Crystal record: Sc2PdGa3 (P3m1)

Sc2PdGa3 was built from Sc2CuGa3 (P3m1; itself a constructed crystal) by replacing Cu by Au, then replacing Au by Pd.

Method
r2SCAN: meta-GGA DFT (our DFT code), gave the structure
HISS: hybrid DFT (our DFT code), relaxed for itself
PBEsol: plane-wave DFT (our DFT code), relaxed for itself

Computing times, on virtual CPUs of a shared AMD EPYC server
Method | k-points | One run
r2SCAN (our DFT code) | 11×11×6 | 63 s on 1 CPU
PBEsol (our DFT code) | 11×11×6 | 39 s on 1 CPU
r2SCAN+SOC (our DFT code) | 11×11×6 | 98 s on 2 CPUs
OFR2 (VASP) | 11×11×6 | not given
HISS (our DFT code) | 9×9×5 | 57 s on 6 CPUs
One run is the wall time to compute the 6-atom cell from scratch, at fixed geometry with those k-points, plus any analysis of its bands, orbitals and charges, which differs between methods.

HISS tends to make a metal's bands too wide and its moments too large, so a GGA is often nearer to measurement. HISS is a doubly range-separated hybrid on PBE, with exact exchange only at middle range. The density of states is a broadened average over interpolated bands, and can be 20% or more from the value at the Fermi level itself.

Properties
Property | Method and value
Formation energy (eV/atom) | r2SCAN gives −0.767, PBEsol gives −0.738
Volume per atom (Å³) | r2SCAN gives 18.00, HISS gives 17.99, PBEsol gives 17.41
Bulk modulus (GPa) | PBEsol gives 89
Density of states at E_F (states/eV per atom) | r2SCAN gives 0.52, HISS gives 0.34, PBEsol gives 0.64
Shear modulus (GPa) | PBEsol gives 40
Debye temperature from elasticity (K) | PBEsol gives 318

It has no band gap in r2SCAN. It has none in HISS either.

Stability
At 0 K, r2SCAN finds no imaginary vibration at the zone centre.

Structure
data_Sc2PdGa3
_symmetry_space_group_name_H-M 'P3m1'
_symmetry_Int_Tables_number 156
_cell_length_a 4.266
_cell_length_b 4.266
_cell_length_c 6.851
_cell_angle_alpha 90
_cell_angle_beta 90
_cell_angle_gamma 120
loop_
_atom_site_label
_atom_site_fract_x
_atom_site_fract_y
_atom_site_fract_z
Sc1 0 0 0.003
Sc2 0 0 0.4741
Pd1 0.3333 0.6667 0.1863
Ga1 0.3333 0.6667 0.7886
Ga2 0.6667 0.3333 0.264
Ga3 0.6667 0.3333 0.681